Relaxed structures: R-3m B13C2(01-12) on Pmmn Ag3Sn(001)

4 cells of B13C2(01-12) on 4 of Ag3Sn(001), with [2-312] along [210]; the film is strained by +3.1% and −4.8% in the plane and +0.2% along its normal. The learned potential PET-MAD placed the film on the substrate, for up to three pairs of terminations. DFT then relaxed up to 6 Å on each side of the interface, with the rest of the substrate held and the rest of the film rigid, and the same atoms of each slab alone.

The interface (72 Ag, 156 B, 24 C and 24 Sn atoms), relaxed in r2SCAN+rVV10:
276
Lattice="9.527 6.0215 0 -9.527 6.0215 0 0 0 40.32" pbc="T T F"
Sn -7.144 6.023 7.113
Sn -2.381 6.023 7.113
Sn 2.383 6.023 7.113
Sn 7.146 6.023 7.113
Ag -2.38 3.011 7.346
Ag 2.384 3.011 7.346
Ag -2.38 9.032 7.346
Ag 2.384 9.032 7.346
Ag 0.004 1.472 7.988
Ag -4.762 4.548 7.992
Ag 0.002 4.548 7.992
Ag 4.765 4.548 7.992
Ag -4.76 7.494 7.988
Ag 0.004 7.494 7.988
Ag 4.767 7.494 7.988
Ag 0.002 10.569 7.992
Ag -7.145 4.544 9.742
Ag -2.381 4.544 9.742
Ag 2.382 4.544 9.742
Ag 7.146 4.544 9.742
Ag -7.144 7.495 9.74
Ag -2.381 7.495 9.74
Ag 2.383 7.495 9.74
Ag 7.146 7.495 9.74
Ag -4.765 6.021 10.542
Ag -0.002 6.021 10.542
Ag 4.762 6.021 10.542
Ag 9.525 6.021 10.542
Sn 0 3.009 10.598
Sn -4.764 9.031 10.598
Sn 0 9.031 10.598
Sn 4.763 9.031 10.598
Ag -2.382 3.011 12.348
Ag 2.382 3.011 12.348
Sn -7.145 6.021 12.323
Sn -2.382 6.021 12.323
Sn 2.382 6.021 12.323
Sn 7.145 6.021 12.323
Ag -2.382 9.032 12.348
Ag 2.382 9.032 12.348
Ag 0 1.505 13.194
Ag -4.763 4.517 13.194
Ag 0 4.517 13.194
Ag 4.763 4.517 13.194
Ag -4.764 7.526 13.194
Ag 0 7.526 13.194
Ag 4.763 7.526 13.194
Ag 0 10.538 13.194
Ag -2.382 1.506 14.879
Ag 2.382 1.506 14.879
Ag -7.145 4.516 14.879
Ag -2.382 4.516 14.879
Ag 2.382 4.516 14.879
Ag 7.145 4.516 14.879
Ag -2.382 7.527 14.879
Ag 2.382 7.527 14.879
Ag 0 0 15.725
Ag -4.763 6.021 15.725
Ag 0 6.021 15.725
Ag 4.764 6.021 15.725
Sn -4.763 3.011 15.75
Sn 0 3.011 15.75
Sn 4.764 3.011 15.75
Sn 0 9.032 15.75
Sn 7.118 5.993 17.439
Ag -2.251 3.092 17.476
Sn 2.368 6.073 17.491
Ag 2.371 9.018 17.472
Ag -2.39 9.073 17.518
Ag 2.267 3.075 17.599
Sn -7.012 6.071 17.586
Sn -2.472 6.101 17.673
Ag 0.052 1.242 18.248
Ag -4.702 4.326 18.175
Ag 4.765 7.521 18.316
Ag -4.826 7.828 18.318
Ag 0.053 10.517 18.291
Ag 4.696 4.645 18.385
Ag -0.023 4.818 18.422
Ag -0.036 7.609 18.37
Ag -2.346 1.554 19.886
Ag 7.171 4.639 19.978
Ag 2.393 7.528 20.027
Ag 2.503 10.448 20.021
Ag 2.388 4.611 20.197
Sn 0.022 2.909 20.304
Ag -4.747 5.967 20.254
Ag -2.388 7.668 20.25
Ag 2.528 1.658 20.584
Ag -2.242 4.739 20.555
Ag 4.822 6.205 20.831
Sn 0.064 9.183 20.773
Sn -4.453 3.04 20.991
Sn 4.779 3.234 20.968
Ag -9.24 6.039 21.027
Ag 0.018 6.27 21.043
C 7.254 4.889 22.233
C 2.438 7.783 22.311
C -0.01 3.304 22.402
C -4.733 6.288 22.384
B -0.71 4.647 22.672
B -3.229 6.114 22.707
B 6.435 6.106 22.683
B -5.469 7.575 22.703
B 3.919 7.59 22.693
B 1.715 9.067 22.713
B -0.797 10.687 22.687
B 1.496 3.103 22.752
B -5.63 5.239 22.941
B 1.631 6.686 22.916
B -0.927 2.289 23.038
B -2.809 9.788 22.985
B 2.339 1.555 23.078
B -2.387 4.576 23.097
B -7.736 5.985 23.13
B 4.752 6.045 23.135
B -0.014 9.079 23.114
B -2.917 2.979 23.203
B 4.016 4.548 23.176
B -0.705 7.552 23.162
B 0.046 5.988 23.492
B -2.437 7.415 23.545
B 7.198 7.415 23.543
B -4.718 8.984 23.501
B 2.442 10.444 23.511
B 2.301 4.398 23.574
B 4.756 8.925 23.56
B 0.002 11.954 23.57
C -3.178 8.776 23.941
C -0.782 1.186 24.009
C -5.534 4.203 23.988
C 1.587 5.727 24.011
B 2.083 2.768 24.345
B -2.683 5.809 24.338
B 4.458 7.318 24.33
B -0.286 10.351 24.335
B -1.123 4.923 24.367
B 5.995 6.386 24.393
B -5.905 7.9 24.36
B 1.255 9.422 24.39
B 3.563 3.682 24.584
B -1.195 6.713 24.58
B 5.964 8.183 24.594
B 1.22 11.217 24.577
B -0.528 1.927 25.392
B -5.289 4.933 25.386
B 1.85 6.446 25.398
B -2.915 9.463 25.39
B 0.971 2.819 25.626
B -0.562 3.765 25.591
B 6.585 5.256 25.603
B -3.788 5.831 25.621
B -5.324 6.764 25.592
B 3.358 7.336 25.614
B 1.82 8.266 25.596
B -1.403 10.344 25.614
C -3.273 2.9 25.975
C 3.875 4.401 25.968
C -8.031 5.908 25.975
C -0.89 7.418 25.972
B 0.731 1.23 26.42
B -1.738 2.719 26.426
B -4.035 4.242 26.419
B 5.406 4.214 26.431
B -6.5 5.724 26.427
B 3.109 5.748 26.417
B 0.642 7.229 26.429
B -1.658 8.761 26.412
B 0.699 4.091 26.819
B 7.844 5.598 26.818
B -4.066 7.099 26.818
B 3.082 8.606 26.816
B -0.97 1.149 26.941
B 3.442 3.377 26.882
B -5.733 4.16 26.941
B 1.412 5.665 26.941
B -1.321 6.387 26.882
B 5.824 7.893 26.882
B -3.351 8.676 26.941
B 1.061 10.903 26.882
B 1.479 2.534 27.338
B -3.285 5.544 27.338
B 3.86 7.05 27.338
B -0.903 10.06 27.338
B -0.997 4.039 27.35
B 6.148 5.544 27.35
B -5.76 7.049 27.35
B 1.385 8.555 27.35
C 3.001 2.358 27.796
C -1.763 5.369 27.796
C 5.383 6.875 27.796
C 0.619 9.885 27.796
B -1.245 2.441 28.128
B 5.901 3.946 28.128
B -6.008 5.451 28.128
B 1.137 6.957 28.128
B 0.291 1.52 28.167
B -4.473 4.531 28.167
B 2.672 6.036 28.167
B -2.091 9.047 28.167
B 0.253 3.345 28.375
B 7.398 4.851 28.375
B -4.511 6.356 28.375
B 2.635 7.861 28.375
B 3.281 3.051 29.218
B -1.482 6.061 29.218
B 5.663 7.567 29.218
B 0.9 10.578 29.218
B -2.347 2.434 29.423
B -3.896 3.372 29.395
B 4.798 3.94 29.423
B 3.249 4.877 29.395
B -7.11 5.445 29.423
B -8.659 6.383 29.395
B 0.035 6.951 29.423
B -1.514 7.888 29.395
C 0.546 4.054 29.771
C 7.691 5.559 29.771
C -4.218 7.065 29.771
C 2.927 8.57 29.771
B 2.061 3.833 30.221
B -0.232 5.372 30.215
B -2.702 6.844 30.221
B 6.913 6.877 30.215
B 4.443 8.349 30.221
B -4.996 8.383 30.215
B 2.15 9.888 30.215
B -0.321 11.36 30.221
B 0.112 2.992 30.626
B -4.651 6.003 30.626
B 2.494 7.508 30.626
B -2.269 10.519 30.626
B 2.822 2.261 30.743
B -2.63 3.728 30.666
B 4.515 5.234 30.666
B -1.942 5.272 30.743
B -7.394 6.739 30.666
B 5.203 6.777 30.743
B -0.248 8.244 30.666
B 0.44 9.788 30.743
B 0.429 0.599 31.135
B -1.847 2.148 31.125
B -4.335 3.61 31.135
B 5.298 3.654 31.125
B 2.811 5.115 31.135
B -6.61 5.159 31.125
B 0.535 6.664 31.125
B -1.953 8.126 31.135
C -0.315 1.94 31.556
C -5.078 4.951 31.556
C 2.067 6.456 31.556
C -2.697 9.467 31.556
B 4.061 2.639 31.974
B -3.126 2.829 32.023
B 2.5 3.555 32.006
B 4.019 4.334 32.023
B -0.702 5.65 31.974
B -7.889 5.84 32.023
B -2.263 6.566 32.006
B 6.443 7.155 31.974
B -0.744 7.345 32.023
B 4.882 8.071 32.006
B 1.679 10.166 31.974
B 0.119 11.082 32.006
B 0.315 2.767 32.624
B -4.449 5.777 32.624
B 2.696 7.283 32.624
B -2.067 10.293 32.624
B 0.179 4.615 32.913
B 7.324 6.121 32.913
B -4.585 7.626 32.913
B 2.561 9.132 32.913
B 1.342 3.697 33.286
B -3.422 6.708 33.286
B 3.723 8.213 33.286
B -1.04 11.224 33.286

The strained slab of R-3m B13C2(01-12) alone (156 B and 24 C atoms), relaxed in r2SCAN+rVV10:
180
Lattice="9.527 6.0215 0 -9.527 6.0215 0 0 0 24" pbc="T T F"
C 0.258 3.491 6.39
C 7.403 4.997 6.39
C -4.506 6.502 6.39
C 2.639 8.008 6.39
B 1.609 3.073 6.907
B -0.689 4.56 6.874
B -3.154 6.083 6.907
B 6.456 6.065 6.874
B -5.452 7.57 6.873
B 3.991 7.589 6.907
B 1.693 9.076 6.873
B -0.772 10.6 6.907
B -0.216 2.323 7.071
B -4.98 5.333 7.071
B 2.166 6.839 7.071
B -2.598 9.85 7.071
B 2.392 1.526 7.289
B -2.371 4.537 7.289
B 4.774 6.042 7.289
B 0.01 9.053 7.289
B -3.013 3.009 7.44
B 4.133 4.514 7.44
B -7.776 6.019 7.44
B -0.631 7.525 7.439
B 0.065 5.943 7.749
B 7.21 7.448 7.749
B -4.699 8.953 7.749
B 2.447 10.459 7.749
B 2.356 4.405 7.83
B -2.408 7.416 7.83
B 4.737 8.921 7.83
B -0.026 11.932 7.83
C -0.75 1.276 7.97
C -5.513 4.286 7.97
C 1.632 5.792 7.97
C -3.131 8.803 7.97
B 2.127 2.751 8.535
B -2.637 5.762 8.535
B 4.508 7.267 8.535
B -0.255 10.278 8.535
B -1.12 4.883 8.576
B 6.026 6.388 8.576
B -5.883 7.893 8.576
B 1.262 9.399 8.576
B 3.621 3.655 8.815
B -1.143 6.666 8.815
B 6.003 8.171 8.815
B 1.239 11.182 8.815
B -0.514 1.95 9.534
B -5.278 4.961 9.534
B 1.868 6.466 9.534
B -2.896 9.477 9.534
B 0.991 2.845 9.807
B -0.539 3.752 9.786
B 6.606 5.257 9.786
B -3.773 5.856 9.807
B -5.303 6.762 9.786
B 3.373 7.361 9.807
B 1.843 8.268 9.786
B -1.391 10.372 9.807
C -3.246 2.91 10.177
C 3.899 4.416 10.177
C -8.01 5.921 10.177
C -0.865 7.426 10.177
B 0.744 1.234 10.572
B -1.717 2.707 10.603
B -4.019 4.245 10.572
B 5.429 4.212 10.603
B -6.48 5.718 10.603
B 3.126 5.75 10.572
B 0.665 7.223 10.603
B -1.637 8.761 10.572
B 3.459 3.364 11.047
B 0.719 4.104 11.01
B 7.865 5.61 11.01
B -1.305 6.374 11.047
B -4.044 7.115 11.01
B 5.84 7.88 11.047
B 3.101 8.62 11.01
B 1.077 10.89 11.047
B -0.954 1.136 11.107
B -5.717 4.147 11.107
B 1.428 5.652 11.107
B -3.335 8.663 11.107
B 1.495 2.521 11.504
B -0.981 4.026 11.516
B -3.269 5.531 11.504
B 6.165 5.531 11.516
B -5.744 7.036 11.516
B 3.876 7.037 11.504
B 1.401 8.542 11.516
B -0.887 10.047 11.504
C 3.017 2.345 11.962
C -1.746 5.356 11.962
C 5.399 6.862 11.962
C 0.635 9.872 11.962
B 0.307 1.507 12.333
B -1.229 2.428 12.293
B 5.917 3.933 12.293
B -4.457 4.518 12.333
B -5.992 5.438 12.293
B 2.688 6.023 12.333
B 1.153 6.944 12.293
B -2.075 9.034 12.333
B 0.269 3.332 12.541
B 7.414 4.838 12.541
B -4.494 6.343 12.541
B 2.651 7.848 12.541
B 3.298 3.038 13.384
B -1.466 6.048 13.384
B 5.679 7.554 13.384
B 0.916 10.565 13.384
B -2.331 2.421 13.588
B -3.88 3.359 13.561
B 4.814 3.927 13.588
B 3.266 4.864 13.561
B -7.094 5.432 13.588
B -8.643 6.37 13.561
B 0.051 6.938 13.588
B -1.498 7.875 13.561
C 0.562 4.041 13.937
C 7.707 5.546 13.937
C -4.202 7.052 13.937
C 2.943 8.557 13.937
B 2.077 3.82 14.387
B -0.216 5.359 14.381
B -2.686 6.831 14.387
B 6.929 6.864 14.381
B 4.459 8.336 14.387
B -4.98 8.37 14.381
B 2.166 9.875 14.381
B -0.304 11.347 14.387
B 0.128 2.979 14.792
B -2.614 3.715 14.831
B 4.531 5.221 14.831
B -4.635 5.99 14.792
B -7.378 6.726 14.831
B 2.51 7.495 14.792
B -0.232 8.231 14.831
B -2.253 10.506 14.792
B 2.838 2.248 14.909
B -1.926 5.259 14.909
B 5.22 6.764 14.909
B 0.456 9.775 14.909
B 0.445 0.586 15.3
B -1.831 2.135 15.291
B -4.318 3.597 15.3
B 5.315 3.641 15.291
B -6.594 5.146 15.291
B 2.827 5.102 15.3
B 0.551 6.651 15.291
B -1.937 8.113 15.3
C -0.299 1.927 15.721
C -5.062 4.938 15.721
C 2.083 6.443 15.721
C -2.681 9.454 15.721
B 4.077 2.626 16.139
B -0.686 5.637 16.139
B 6.459 7.142 16.139
B 1.695 10.153 16.139
B -3.11 2.816 16.188
B 2.516 3.542 16.172
B 4.036 4.321 16.188
B -7.873 5.827 16.188
B -2.247 6.553 16.172
B -0.728 7.332 16.188
B 4.898 8.058 16.172
B 0.135 11.069 16.172
B 0.331 2.754 16.79
B -4.433 5.764 16.79
B 2.713 7.27 16.79
B -2.051 10.28 16.79
B 0.195 4.602 17.079
B 7.34 6.108 17.079
B -4.569 7.613 17.079
B 2.577 9.118 17.079
B 1.358 3.684 17.451
B -3.406 6.695 17.451
B 3.739 8.2 17.451
B -1.024 11.211 17.451
